Relaxed point defects in Ga3AlO6 (Cm)

Each is one defect in a periodic cell, named by the atoms that it adds and removes. Nearby atoms may have rearranged, and its site needn't be the most stable one. Unless it was free, the lattice is the bulk crystal's, which may come from another functional.

O in place of one Al atom (Al9Ga30O61, charge +1, atomic moments summing to 1.7 μB), loosely relaxed in r2SCAN:
100
Lattice="4.6669 -7.4914 5.5947 4.6669 7.4914 5.5947 -2.7929 0 11.1965" pbc="T T T"
O 1.226 0.001 3.092
O 3.452 0.238 4.297
Ga -0.029 -0.005 4.43
O 2.848 -4.542 4.923
O 3.068 1.449 4.922
O 2.884 4.482 4.893
O 2.59 -1.814 5.06
O 0.526 0.01 6.191
Ga 3.257 -4.533 6.714
Ga 3.231 4.49 6.699
Ga 3.22 -1.559 6.782
Ga 3.284 1.454 6.863
O 4.288 -6.014 7.026
O 4.258 -0.066 6.978
O 4.246 2.978 6.982
O 4.275 5.969 7.014
O 4.256 -3.03 7.075
Ga 0.1 -1.483 7.371
Ga 0.089 1.496 7.362
Ga 6.141 2.996 7.372
O 1.969 -4.502 8.086
O 1.952 -1.495 8.124
O 1.951 1.493 8.105
O 1.954 4.505 8.079
O 6.039 -4.479 8.81
O 6.011 -1.498 8.775
O -0.042 0.005 8.781
O 5.991 1.469 8.764
O 5.972 4.423 8.764
Al 1.774 -2.998 9.442
Al 7.847 -1.475 9.406
Al 7.838 1.469 9.407
Al 1.762 3.003 9.429
Al 1.762 -0.007 9.451
O 3.603 0.002 9.739
O 3.597 2.99 9.723
O 3.603 -5.988 9.759
O 3.601 -3.001 9.761
O 3.593 5.991 9.759
Ga 4.632 -4.495 10.031
Ga 4.624 -1.499 10.03
Ga 4.627 1.501 10.04
Ga 4.61 4.492 10.024
Ga -1.414 0.025 10.055
O 1.431 -4.501 10.533
O 7.513 -0.01 10.529
O 1.456 1.502 10.522
O 1.434 4.499 10.52
O 1.453 -1.501 10.553
O 5.211 -4.513 11.782
O 5.145 -1.5 11.793
O -0.859 -0.006 11.801
O 5.144 1.493 11.796
O 5.181 4.511 11.781
Ga 1.848 -4.497 12.322
Ga 7.927 -0.016 12.324
Ga 1.885 1.526 12.3
Ga 1.877 4.507 12.296
Ga 1.837 -1.512 12.352
O 2.877 -5.991 12.615
O 2.89 -3.014 12.624
O 2.926 3.028 12.582
O 2.889 6.005 12.615
O 2.841 0 12.685
Ga 4.768 -3.008 12.948
Ga -1.269 -1.48 13.022
Ga 4.756 -0.002 12.955
Ga -1.247 1.475 13.008
Ga 4.792 3.008 12.955
O 0.577 1.823 13.523
O 0.544 -1.755 13.628
O 0.575 4.583 13.641
O 0.557 -4.565 13.673
O 6.624 -0.007 13.681
O 4.614 -4.492 14.367
O 4.588 -1.476 14.383
O 4.623 1.5 14.373
O 4.638 4.503 14.372
Al 0.444 3.094 14.857
Al 0.354 -3.069 14.955
Al 6.435 -1.489 15.022
Al 6.453 1.493 15.019
O 2.213 -5.995 15.323
O 2.242 3.06 15.292
O 2.22 6.033 15.325
O 2.173 -2.985 15.355
O 2.193 0.105 15.386
Ga 3.216 -4.492 15.611
Ga 3.216 -1.517 15.627
Ga 3.303 1.625 15.645
Ga 3.256 4.562 15.62
O 6.108 0.005 16.128
O 3.67 -4.477 17.381
O 3.713 -1.487 17.377
O 3.726 1.497 17.402
O 3.714 4.486 17.387
Ga 6.523 0.003 17.915
Ga 3.353 -2.994 18.557
Ga 3.367 -0.013 18.57
O 5.229 0.001 19.272

O in place of one Al atom (Al9Ga30O61, charge -1), loosely relaxed in r2SCAN:
100
Lattice="4.6669 -7.4914 5.5947 4.6669 7.4914 5.5947 -2.7929 0 11.1965" pbc="T T T"
O 1.183 -0.023 3.046
Al 3.127 2.991 3.805
Ga 0.009 0.011 4.413
O 3.439 -0.235 4.517
O 2.886 -4.483 4.892
O 2.841 4.546 4.904
O 3.023 -1.524 4.968
O 2.547 1.825 5.057
O 0.506 -0.018 6.197
Ga 3.246 -4.511 6.695
Ga 3.19 1.534 6.688
Ga 3.243 4.48 6.688
Ga 3.3 -1.484 6.872
O 4.278 -5.986 6.981
O 4.256 -3.005 7.013
O 4.25 0.048 7.03
O 4.274 5.962 6.995
O 4.251 2.993 7.08
Ga 0.09 -1.496 7.368
Ga 6.148 0.005 7.379
Ga 0.106 1.49 7.365
O 1.964 -4.505 8.079
O 1.956 -1.503 8.113
O 1.956 1.488 8.112
O 1.97 4.491 8.087
O 5.968 -4.426 8.74
O 5.994 -1.474 8.768
O -0.04 -0.008 8.78
O 6.015 1.491 8.781
O 6.024 4.457 8.81
Al 1.776 -3 9.445
Al 7.84 -1.485 9.408
Al 7.846 1.476 9.411
Al 1.775 2.992 9.433
Al 1.772 0.011 9.451
O 3.613 -3.005 9.738
O 3.614 -0.009 9.743
O 3.607 -5.987 9.774
O 3.602 3.001 9.771
O 3.607 5.995 9.777
Ga 4.666 -4.505 10.045
Ga 4.633 -1.512 10.048
Ga 4.621 1.499 10.026
Ga 4.628 4.498 10.031
Ga -1.413 -0.028 10.055
O 1.448 -4.499 10.525
O 1.472 -1.498 10.528
O 7.522 0.003 10.527
O 1.47 1.502 10.543
O 1.441 4.499 10.533
O 5.082 -4.479 11.825
O 5.154 -1.492 11.804
O -0.844 -0.009 11.783
O 5.16 1.506 11.788
O 5.209 4.512 11.787
Ga 1.884 -4.491 12.305
Ga 1.845 -1.495 12.329
Ga 7.956 -0.014 12.327
Ga 1.843 4.489 12.326
Ga 1.824 1.524 12.351
O 2.878 -6.005 12.628
O 2.895 -2.994 12.61
O 2.864 0.016 12.624
O 2.903 3.017 12.614
O 2.874 5.987 12.616
Ga 4.766 -2.998 12.974
Ga -1.261 -1.478 13.015
Ga 4.763 0.008 12.953
Ga -1.254 1.456 13.034
Ga 4.774 3.007 12.956
O 0.571 -4.582 13.641
O 0.558 -1.796 13.554
O 0.553 1.748 13.613
O 6.639 0.002 13.682
O 0.56 4.556 13.674
O 4.628 -4.505 14.392
O 4.64 -1.503 14.375
O 4.605 1.481 14.382
O 4.619 4.49 14.375
Al 0.433 -3.075 14.861
Al 6.467 -1.5 15.02
Al 6.454 1.492 15.024
O 2.255 -0.117 15.248
O 2.219 -6.036 15.317
O 2.235 -3.054 15.306
O 2.219 5.991 15.311
O 2.18 2.975 15.354
Ga 3.242 -4.556 15.64
Ga 3.295 -1.609 15.64
Ga 3.193 1.483 15.616
Ga 3.208 4.478 15.622
O 6.112 -0.004 16.126
O 3.717 -4.495 17.385
O 3.716 -1.503 17.403
O 3.706 1.471 17.373
O 3.682 4.467 17.378
Ga 6.524 -0.004 17.914
Ga 3.341 2.992 18.545
Ga 3.362 -3.019 18.565
O 5.227 -0.005 19.266

O in place of one Al atom (Al9Ga30O61, charge -3), loosely relaxed in r2SCAN:
100
Lattice="4.6669 -7.4914 5.5947 4.6669 7.4914 5.5947 -2.7929 0 11.1965" pbc="T T T"
O 1.079 0.012 2.857
Al 3.123 2.973 3.783
Ga 0.308 -0.001 4.493
O 2.855 -4.551 4.867
O 2.821 4.543 4.877
O 2.425 1.854 5.02
O 2.521 -2.121 5.093
O 2.362 -0.593 5.065
O 0.246 0.035 6.324
Ga 3.167 1.472 6.593
Ga 3.269 -4.436 6.653
Ga 3.221 -1.429 6.705
Ga 3.244 4.452 6.653
O 4.289 -5.927 6.906
O 4.282 5.935 6.913
O 4.269 -2.929 7.001
O 4.275 0.041 6.997
O 4.238 2.943 6.985
Ga 0.073 -1.503 7.416
Ga 0.08 1.542 7.429
O 2.02 -4.474 8.066
O 1.966 -1.492 8.1
O 1.971 1.488 8.089
O 2.019 4.493 8.085
O 5.971 -4.398 8.695
O 5.967 4.4 8.698
O 6.018 -1.453 8.754
O -0.027 0.001 8.836
O 6.024 1.469 8.754
Al 1.83 -2.988 9.429
Al 1.794 0.009 9.44
Al 1.825 2.994 9.425
O 3.637 -0.007 9.732
O 3.65 2.992 9.741
O 3.73 -6.022 9.783
O 3.663 -3.011 9.752
O 3.729 6.032 9.78
Ga 4.661 -1.505 10.033
Ga -1.427 -0.012 10.045
Ga 4.658 1.49 10.022
Ga 4.686 4.497 10.042
Ga 4.737 -4.518 10.069
O 1.536 -4.497 10.512
O 1.528 -1.5 10.541
O 7.543 -0.005 10.52
O 1.529 1.51 10.541
O 1.545 4.505 10.525
O -0.792 -0.004 11.736
O 5.175 -1.473 11.801
O 5.17 1.495 11.792
O 5.044 4.475 11.846
O 5.061 -4.434 11.872
Ga 1.868 -4.454 12.309
Ga 8.019 0.005 12.324
Ga 1.859 4.475 12.331
Ga 1.835 -1.476 12.363
Ga 1.842 1.504 12.362
O 2.893 0.01 12.624
O 2.845 -5.951 12.694
O 2.892 -2.967 12.653
O 2.898 2.992 12.663
O 2.845 5.979 12.691
Ga 4.779 -2.95 13.006
Ga -1.259 -1.48 12.963
Ga 4.8 0.012 12.987
Ga -1.248 1.487 12.963
Ga 4.784 2.98 12.995
O 0.574 -4.558 13.645
O 0.534 -1.761 13.589
O 0.537 1.755 13.581
O 6.709 0.009 13.68
O 0.571 4.555 13.666
O 4.648 -4.477 14.424
O 4.694 -1.499 14.385
O 4.694 1.513 14.378
O 4.642 4.489 14.417
Al 0.392 -3.083 14.867
Al 6.57 -1.484 15.025
Al 6.575 1.493 15.019
O 2.224 -6.01 15.318
O 2.208 -2.992 15.324
O 2.292 -0.008 15.343
O 2.216 5.992 15.321
O 2.182 2.967 15.357
Ga 3.213 -4.493 15.621
Ga 3.239 -1.476 15.607
Ga 3.237 1.462 15.603
Ga 3.2 4.47 15.613
O 6.199 0.007 16.119
O 3.74 -4.46 17.349
O 3.732 4.462 17.348
O 3.787 -1.505 17.378
O 3.795 1.511 17.373
Ga 6.575 0.015 17.911
Ga 3.363 -2.986 18.538
Ga 3.375 0.007 18.516
Ga 3.323 2.984 18.519
O 5.254 0.003 19.257
Al 5.05 -1.485 20.587
Al 5.055 1.46 20.586

O in place of one Al atom (Al9Ga30O61, charge -5), loosely relaxed in r2SCAN:
100
Lattice="4.6669 -7.4914 5.5947 4.6669 7.4914 5.5947 -2.7929 0 11.1965" pbc="T T T"
O 1.207 -0.007 2.992
Ga 0.374 -0.007 4.645
O 2.823 -4.668 4.835
O 2.822 4.656 4.837
O 2.328 -2.188 4.922
O 2.327 2.174 4.921
O 1.82 -0.009 5.949
Ga 3.007 -1.402 6.44
O -0.448 -0.004 6.394
Ga 3.006 1.387 6.437
Ga 3.273 -4.445 6.605
Ga 3.273 4.434 6.607
O 4.246 -0.007 6.841
O 4.284 -5.957 6.937
O 4.18 -2.881 6.888
O 4.177 2.867 6.887
O 4.285 5.946 6.937
Ga 0.073 -1.522 7.474
Ga 0.073 1.513 7.476
O 2.055 -4.515 8.07
O 1.972 -1.541 8.126
O 1.972 1.529 8.125
O 2.056 4.504 8.072
O 5.941 -4.341 8.571
O 5.941 4.33 8.57
O 6.016 -1.441 8.684
O 6.014 1.429 8.683
O 0.007 -0.006 8.894
Al 1.912 -3.003 9.416
Al 1.852 -0.006 9.419
Al 1.913 2.992 9.416
O 3.683 -0.007 9.716
O 3.833 -6.013 9.795
O 3.751 -3.062 9.772
O 3.751 3.05 9.772
O 3.833 6.002 9.796
Ga 4.697 -1.521 10.003
Ga 4.695 1.508 10.003
Ga 4.94 -4.565 10.112
Ga -1.401 -0.004 10.102
Ga 4.94 4.554 10.111
O 1.61 -4.513 10.516
O 1.588 -1.511 10.544
O 7.504 -0.006 10.478
O 1.588 1.5 10.544
O 1.61 4.502 10.517
O 5.191 -1.485 11.794
O -0.776 -0.005 11.796
O 5.19 1.473 11.794
O 5.025 -4.468 11.941
O 5.021 4.458 11.939
Ga 1.866 -4.423 12.319
Ga 8.001 -0.006 12.266
Ga 1.866 4.411 12.32
Ga 1.848 -1.485 12.36
Ga 1.847 1.472 12.36
O 2.914 -0.006 12.627
O 2.916 -2.949 12.674
O 2.915 2.937 12.675
O 2.805 -5.831 12.926
O 2.804 5.822 12.926
Ga 4.804 -2.956 13.034
Ga -1.264 -1.493 13.017
Ga 4.828 -0.006 12.993
Ga -1.265 1.482 13.019
Ga 4.805 2.945 13.033
O 0.545 -4.575 13.619
O 0.546 -1.803 13.559
O 0.545 1.79 13.56
O 0.546 4.562 13.62
O 6.743 -0.005 13.682
O 4.712 -1.494 14.394
O 4.711 1.482 14.393
O 4.689 -4.45 14.469
O 4.689 4.439 14.468
Al 0.341 -3.126 14.867
Al 0.342 3.114 14.868
Al 6.672 -1.492 15.037
Al 6.672 1.48 15.036
O 2.178 -3.017 15.305
O 2.25 -0.006 15.272
O 2.178 3.005 15.305
O 2.214 -6.033 15.405
O 2.215 6.023 15.406
Ga 3.213 -4.505 15.591
Ga 3.198 -1.484 15.556
Ga 3.198 1.471 15.554
Ga 3.213 4.494 15.589
O 6.315 -0.005 16.14
O 3.719 -4.468 17.322
O 3.78 -1.512 17.306
O 3.78 1.499 17.305
O 3.718 4.456 17.321
Ga 6.872 -0.004 17.915
Ga 3.272 -2.957 18.449
Ga 3.327 -0.006 18.442
Ga 3.27 2.945 18.447
O 5.304 -0.006 19.202
Al 5.068 -1.435 20.504
Al 5.067 1.423 20.503

O in place of one Al atom (Al9Ga30O61, charge -2, atomic moments summing to 0.9 μB), loosely relaxed in r2SCAN:
100
Lattice="4.6669 -7.4914 5.5947 4.6669 7.4914 5.5947 -2.7929 0 11.1965" pbc="T T T"
O 1.125 -0.01 2.995
Al 3.154 2.994 3.8
Ga 0.003 0.014 4.408
O 2.919 -0.467 4.785
O 2.876 -4.515 4.892
O 2.85 4.571 4.887
O 2.705 -1.839 5.088
O 2.533 1.9 5.058
O 0.474 -0.019 6.194
Ga 3.203 1.499 6.639
Ga 3.267 -4.499 6.684
Ga 3.245 4.453 6.664
Ga 3.306 -1.494 6.865
O 4.281 -5.983 6.966
O 4.286 -3.004 7.032
O 4.269 0.03 7.049
O 4.27 5.944 6.976
O 4.261 2.971 7.054
Ga 0.091 -1.504 7.371
Ga 0.112 1.494 7.367
O 1.992 -4.476 8.069
O 1.964 -1.496 8.115
O 1.968 1.479 8.092
O 1.986 4.472 8.073
O 5.979 -4.412 8.723
O 6.013 -1.463 8.762
O -0.033 -0.007 8.776
O 6.027 1.481 8.773
O 5.995 4.425 8.776
Al 1.793 -2.991 9.443
Al 1.782 0.009 9.446
Al 1.782 2.978 9.42
O 3.631 -2.996 9.75
O 3.621 -0.011 9.746
O 3.624 -5.97 9.765
O 3.609 2.98 9.755
O 3.616 5.987 9.764
Ga 4.701 -4.496 10.046
Ga 4.66 -1.502 10.043
Ga -1.402 0.003 10.048
Ga 4.644 1.489 10.021
Ga 4.629 4.482 10.027
O 1.473 -4.493 10.519
O 1.481 -1.497 10.539
O 7.539 0.005 10.516
O 1.483 1.496 10.54
O 1.477 4.488 10.522
O 5.056 -4.466 11.837
O 5.166 -1.487 11.804
O -0.831 -0.005 11.775
O 5.168 1.494 11.786
O 5.146 4.49 11.797
Ga 1.878 -4.491 12.305
Ga 7.968 -0.021 12.312
Ga 1.856 4.478 12.317
Ga 1.824 -1.493 12.354
Ga 1.831 1.508 12.357
O 2.878 -6.004 12.625
O 2.882 -2.989 12.634
O 2.871 0.004 12.611
O 2.906 3.001 12.618
O 2.874 5.988 12.616
Ga 4.763 -2.982 12.986
Ga -1.268 -1.474 13.006
Ga 4.765 0.008 12.972
Ga -1.249 1.469 13.017
Ga 4.78 2.993 12.966
O 0.536 -1.779 13.592
O 0.545 1.764 13.595
O 0.587 -4.566 13.657
O 6.664 0.002 13.673
O 0.585 4.564 13.667
O 4.627 -4.503 14.393
O 4.658 -1.516 14.368
O 4.655 1.518 14.364
O 4.631 4.501 14.382
Al 0.412 -3.084 14.88
Al 6.471 -1.508 15.005
Al 6.475 1.502 15.005
O 2.23 -6.007 15.312
O 2.214 -2.991 15.337
O 2.323 -0.003 15.337
O 2.21 2.995 15.348
O 2.235 6.013 15.309
Ga 3.226 -4.496 15.627
Ga 3.249 -1.485 15.622
Ga 3.234 1.49 15.623
Ga 3.219 4.495 15.626
O 6.141 -0.001 16.108
O 3.724 -4.485 17.365
O 3.766 -1.509 17.396
O 3.779 1.509 17.394
O 3.712 4.477 17.375
Ga 6.527 -0.005 17.899
Ga 3.391 -3.009 18.546
Ga 3.377 0.006 18.54
Ga 3.341 2.997 18.542
O 5.25 0.001 19.263
Al 5.061 -1.476 20.59
Al 5.06 1.476 20.6

O in place of one Al atom (Al9Ga30O61, charge -4, atomic moments summing to 0.9 μB), loosely relaxed in r2SCAN:
100
Lattice="4.6669 -7.4914 5.5947 4.6669 7.4914 5.5947 -2.7929 0 11.1965" pbc="T T T"
O 1.216 -0.007 2.984
Ga 0.28 -0.008 4.538
O 2.855 -4.657 4.857
O 2.854 4.646 4.856
O 2.503 -2.138 4.953
O 2.483 2.129 4.954
O 1.854 -0.018 5.809
O -0.122 0 6.398
Ga 3.066 -1.438 6.503
Ga 3.06 1.417 6.496
Ga 3.28 -4.444 6.624
Ga 3.281 4.427 6.623
O 4.23 -0.007 6.891
O 4.3 -5.954 6.95
O 4.212 -2.904 6.97
O 4.209 2.885 6.964
O 4.299 5.94 6.951
Ga 6.084 -2.965 7.296
Ga 6.081 2.952 7.297
Ga 0.052 -1.551 7.492
Ga 0.049 1.544 7.497
O 2.043 -4.508 8.07
O 1.963 -1.522 8.11
O 1.961 1.506 8.107
O 2.043 4.496 8.07
O 5.962 -4.357 8.638
O 5.959 4.344 8.641
O 6.013 -1.444 8.715
O 6.013 1.433 8.715
O -0.008 -0.007 8.888
Al 1.878 -2.997 9.408
Al 1.828 -0.006 9.42
Al 1.876 2.985 9.407
O 3.661 -0.006 9.721
O 3.773 -6.017 9.789
O 3.705 -3.041 9.769
O 3.701 3.024 9.765
O 3.77 6.005 9.79
Ga 4.677 -1.513 10.011
Ga 4.679 1.499 10.012
Ga 4.832 -4.534 10.085
Ga -1.397 -0.005 10.101
Ga 4.818 4.516 10.079
O 1.555 -4.506 10.502
O 1.558 -1.512 10.534
O 7.545 -0.005 10.496
O 1.557 1.501 10.533
O 1.555 4.496 10.502
O 5.182 -1.482 11.79
O -0.784 -0.006 11.798
O 5.183 1.473 11.79
O 5.062 -4.47 11.903
O 5.065 4.461 11.896
Ga 1.845 -4.442 12.304
Ga 1.857 -1.495 12.348
Ga 8.014 -0.006 12.287
Ga 1.856 1.487 12.346
Ga 1.846 4.435 12.303
O 2.916 -2.979 12.636
O 2.908 -0.004 12.615
O 2.917 2.971 12.634
O 2.807 -5.924 12.747
O 2.81 5.916 12.744
Ga 4.798 -2.958 13.005
Ga -1.244 -1.495 13.02
Ga 4.811 -0.004 12.987
Ga -1.244 1.484 13.021
Ga 4.799 2.95 13.004
O 0.567 -4.582 13.642
O 0.56 -1.811 13.556
O 0.561 1.796 13.559
O 0.569 4.571 13.642
O 6.732 -0.005 13.678
O 4.661 -4.473 14.439
O 4.703 -1.501 14.379
O 4.703 1.49 14.379
O 4.661 4.462 14.437
Al 0.385 -3.111 14.889
Al 0.382 3.099 14.891
Al 6.611 -1.498 15.012
Al 6.614 1.488 15.012
O 2.242 -6.027 15.336
O 2.221 -3.014 15.297
O 2.268 -0.004 15.302
O 2.219 3.003 15.299
O 2.242 6.017 15.334
Ga 3.221 -4.502 15.623
Ga 3.216 -1.48 15.581
Ga 3.218 1.471 15.582
Ga 3.22 4.492 15.621
O 6.254 -0.005 16.123
O 3.729 -4.462 17.349
O 3.79 -1.505 17.342
O 3.792 1.493 17.343
O 3.726 4.448 17.349
Ga 6.621 -0.004 17.922
Ga 3.298 -0.005 18.476
O 5.257 -0.006 19.239
Al 5.069 -1.445 20.54
Al 5.069 1.434 20.54

Ga in place of one O atom (Al10Ga31O59, charge +1), loosely relaxed in r2SCAN:
100
Lattice="4.6669 -7.4914 5.5947 4.6669 7.4914 5.5947 -2.7929 0 11.1965" pbc="T T T"
Ga 1.502 1.556 1.949
Ga 1.496 -1.565 1.954
O 1.368 -0.004 3.202
Al 3.194 -3.02 3.888
Al 3.205 -0.002 3.92
Al 3.194 3.015 3.887
Ga -0.076 -0.002 4.416
O 2.836 -4.512 4.953
O 2.859 -1.511 4.985
O 2.858 1.507 4.986
O 2.834 4.506 4.953
O 0.54 -0.002 6.118
Ga 3.262 -4.528 6.73
Ga 3.262 4.523 6.73
Ga 3.275 -1.519 6.756
Ga 3.275 1.514 6.756
O 4.332 -6.027 6.988
O 4.331 6.023 6.985
O 4.273 -3.031 7.067
O 4.265 -0.002 7.063
O 4.273 3.026 7.068
Ga 0.099 -1.49 7.3
Ga 0.099 1.486 7.299
O 1.971 -4.495 8.087
O 1.989 -1.52 8.115
O 1.99 1.517 8.116
O 1.971 4.491 8.086
O -0.011 -0.002 8.554
O 5.999 -4.484 8.833
O 5.991 -1.508 8.775
O 5.992 1.503 8.776
O 5.999 4.476 8.836
Al 1.817 -0.002 9.298
Al 1.745 -3.006 9.414
Al 7.776 -1.515 9.402
Al 7.777 1.509 9.402
Al 1.745 3.003 9.411
O 3.601 -5.981 9.704
Ga -1.588 -0.005 9.708
O 3.602 5.977 9.702
O 3.556 -2.969 9.798
O 3.595 -0.002 9.764
O 3.554 2.963 9.798
Ga 4.628 -1.496 10.042
Ga 4.628 1.491 10.043
Ga 4.586 -4.472 10.055
Ga 4.583 4.466 10.058
O 1.434 -4.481 10.533
O 7.508 -0.002 10.506
O 1.435 4.477 10.532
O 1.354 -1.39 10.592
O 1.351 1.383 10.592
Ga -0.071 -0.002 11.352
O 5.15 -4.488 11.798
O 5.163 -1.509 11.795
O 5.163 1.505 11.796
O 5.15 4.483 11.799
Ga 1.823 -4.504 12.332
Ga 7.924 -0.001 12.286
Ga 1.823 4.499 12.333
Ga 1.881 -1.491 12.427
Ga 1.88 1.487 12.427
O 2.86 6.003 12.548
O 2.859 -6.007 12.55
O 2.864 -3.01 12.636
O 2.864 3.005 12.636
O 2.924 -0.002 12.674
Ga 4.76 -3.001 12.971
Ga 4.807 -0.002 12.959
Ga 4.76 2.997 12.973
O 0.525 -4.462 13.675
O 6.651 -0.002 13.659
O 0.524 4.456 13.675
O 0.606 -1.561 13.815
O 0.609 1.558 13.818
O 4.619 -4.525 14.38
O 4.628 -1.515 14.368
O 4.628 1.51 14.368
O 4.618 4.521 14.38
Al 6.433 -1.513 15.013
Al 6.433 1.509 15.013
O 2.122 -5.938 15.164
O 2.12 5.93 15.16
O 2.235 -3.028 15.396
O 2.241 -0.002 15.379
O 2.236 3.024 15.398
Ga 3.229 -4.554 15.641
Ga 3.254 -1.518 15.633
Ga 3.254 1.513 15.633
Ga 3.229 4.55 15.643
O 6.103 -0.002 16.082
O 3.754 -4.568 17.413
O 3.754 -1.513 17.398
O 3.754 1.508 17.398
O 3.752 4.565 17.415
Ga 6.469 -0.002 17.869
Ga 3.356 -0.002 18.548
Ga 3.364 -3.01 18.552
Ga 3.365 3.003 18.553
O 5.201 -0.002 19.248

Ga in place of one O atom (Al10Ga31O59, charge +3), loosely relaxed in r2SCAN:
100
Lattice="4.6669 -7.4914 5.5947 4.6669 7.4914 5.5947 -2.7929 0 11.1965" pbc="T T T"
Ga 1.474 -1.591 1.898
Ga 1.475 1.587 1.899
O 1.355 -0.002 3.136
Al 3.192 -3.003 3.878
Al 3.192 2.999 3.878
Ga -0.031 -0.002 4.44
O 2.842 -1.492 4.939
O 2.842 1.488 4.939
O 2.836 -4.474 4.99
O 2.837 4.47 4.99
O 0.473 -0.002 6.227
Ga 3.257 -1.51 6.719
Ga 3.257 1.504 6.719
Ga 3.286 -4.486 6.761
Ga 3.286 4.481 6.762
O 4.31 -6.001 7.033
O 4.254 -0.003 7.041
O 4.31 5.997 7.033
O 4.302 -2.98 7.058
O 4.302 2.975 7.058
Ga 0.121 -1.52 7.345
Ga 0.121 1.516 7.345
Ga 6.096 -0.003 7.423
O 1.98 -4.467 8.102
O 1.972 -1.48 8.111
O 1.972 1.476 8.111
O 1.98 4.462 8.102
O 6.018 -4.472 8.823
O 6.028 -1.493 8.783
Ga -2.027 -0.002 8.766
O 6.028 1.488 8.783
O 6.018 4.466 8.822
O -0.114 -0.003 8.864
Al 1.931 -0.002 9.319
Al 1.756 -3.01 9.443
Al 1.756 3.005 9.443
Al 7.786 -1.548 9.516
Al 7.786 1.543 9.516
O 3.613 -5.995 9.761
O 3.572 -2.966 9.787
O 3.666 -0.002 9.76
O 3.572 2.962 9.786
O 3.613 5.991 9.76
Ga 4.6 -4.474 10.047
Ga 4.6 4.47 10.047
Ga 4.662 -1.512 10.056
Ga 4.662 1.508 10.056
O 7.454 -0.002 10.536
O 1.467 -4.513 10.555
O 1.377 -1.382 10.589
O 1.375 1.378 10.59
O 1.467 4.509 10.555
Ga -0.221 -0.006 10.938
O 5.115 -4.505 11.809
O 5.159 -1.523 11.808
O 5.159 1.518 11.808
O 5.115 4.501 11.809
Ga 7.954 -0.002 12.288
Ga 1.832 -4.545 12.355
Ga 1.925 -1.524 12.398
Ga 1.925 1.519 12.398
Ga 1.832 4.54 12.355
O 2.869 -3.054 12.645
O 2.909 -0.002 12.649
O 2.869 3.049 12.644
O 2.769 -6.155 12.728
O 2.769 6.15 12.728
Ga 4.762 -3.003 12.978
Ga 4.806 -0.002 12.955
Ga 4.762 2.998 12.977
O 6.665 -0.002 13.632
O 0.571 -4.491 13.734
O 0.574 -1.486 13.697
O 0.573 1.48 13.696
O 0.57 4.486 13.734
O 4.616 -4.547 14.396
O 4.632 -1.533 14.354
O 4.632 1.529 14.354
O 4.615 4.542 14.396
Al 6.464 -1.53 14.948
Al 6.464 1.526 14.948
Al 0.421 -0.003 15.045
O 2.174 -6.029 15.405
O 2.236 -2.997 15.395
O 2.25 -0.003 15.378
O 2.235 2.991 15.394
O 2.174 6.025 15.404
Ga 3.215 -4.536 15.657
Ga 3.284 -1.504 15.652
Ga 3.284 1.498 15.651
Ga 3.214 4.531 15.656
O 6.073 -0.002 15.945
O 3.772 -4.509 17.42
O 3.878 -1.447 17.421
O 3.877 1.442 17.421
O 3.77 4.504 17.419
Ga 6.157 -0.002 17.678
Ga 3.402 -2.977 18.568
Ga 3.402 2.972 18.568
O 5.316 -0.002 19.343

Ga in place of one O atom (Al10Ga31O59, charge +5), loosely relaxed in r2SCAN:
100
Lattice="4.6669 -7.4914 5.5947 4.6669 7.4914 5.5947 -2.7929 0 11.1965" pbc="T T T"
Ga -0.693 -0.002 3.108
O 1.199 -0.002 3.181
Al 3.136 -3.058 3.859
Al 3.136 3.053 3.861
O 2.835 -4.543 4.95
O 2.838 -1.365 4.951
Ga 1.519 0 5.016
O 2.836 1.366 4.953
O 2.834 4.54 4.95
O 0.243 -0.002 6.19
Ga 3.129 -4.599 6.749
Ga 3.129 4.595 6.75
Ga 3.35 -1.555 6.818
Ga 3.349 1.552 6.818
O 4.233 -3.119 7.014
O 4.293 -0.001 7.008
O 4.234 3.115 7.014
O 4.149 -6.151 7.173
O 4.148 6.148 7.172
Ga 0.022 -1.551 7.346
Ga 0.022 1.546 7.347
Ga 6.117 -3.006 7.36
Ga 6.118 3 7.359
O 1.949 -1.497 8.033
O 1.949 1.492 8.033
O 1.882 -4.463 8.121
O 1.882 4.458 8.121
O 5.959 -1.53 8.726
O 0.005 -0.002 8.651
O 5.959 1.525 8.726
O 5.986 -4.559 8.824
O 5.986 4.555 8.824
Al 7.751 -1.499 9.332
Al 1.81 -0.002 9.342
Al 7.751 1.495 9.332
Al 1.716 -2.942 9.399
Al 1.716 2.938 9.4
O 3.414 -6.017 9.671
O 3.415 6.013 9.671
O 3.549 -2.981 9.757
O 3.6 -0.003 9.763
O 3.549 2.977 9.756
Ga -1.224 -0.002 9.908
Ga 4.504 -4.531 9.998
Ga 4.633 -1.507 10.036
Ga 4.631 1.503 10.035
Ga 4.505 4.527 9.999
O 7.417 -0.002 10.41
O 1.336 -1.448 10.469
O 1.336 1.444 10.47
O 1.332 -4.371 10.609
O 1.332 4.368 10.609
Ga 8.882 -0.001 11.44
O 5.096 -4.518 11.74
O 5.096 4.513 11.74
O 5.141 -1.474 11.817
O -1.209 -0.003 11.8
O 5.138 1.469 11.816
Ga 1.815 -1.529 12.213
Ga 1.815 1.524 12.214
Ga 1.811 -4.457 12.382
Ga 1.81 4.453 12.383
O 2.843 -2.968 12.647
O 2.731 -0.002 12.642
O 2.842 2.963 12.647
O 2.791 -5.978 12.656
O 2.791 5.974 12.656
Ga 4.73 -3.012 12.923
Ga 4.563 -0.002 12.879
Ga 4.73 3.007 12.923
Ga -1.28 -1.579 13.008
Ga -1.28 1.574 13.009
O 0.526 -4.468 13.726
O 0.565 -1.461 13.656
O 0.565 1.454 13.657
O 0.526 4.463 13.727
O 4.666 -1.446 14.33
O 4.665 1.441 14.33
O 4.54 -4.514 14.363
O 4.54 4.51 14.362
Al 0.767 -0.004 14.765
Al 6.283 -1.69 15.204
Al 6.282 1.686 15.203
O 2.17 -2.979 15.369
O 2.383 -0.003 15.355
O 2.17 2.974 15.369
O 2.168 -6.097 15.49
O 2.167 6.093 15.489
Ga 3.17 -4.511 15.641
Ga 3.311 -1.552 15.633
Ga 3.31 1.547 15.633
Ga 3.171 4.507 15.64
O 6.058 -0.002 16.019
O 3.708 -4.519 17.404
O 3.773 -1.54 17.39
O 3.775 1.535 17.389
O 3.708 4.514 17.403
Ga 6.51 -0.002 17.833
Ga 3.384 -0.003 18.513
O 5.219 -0.002 19.21
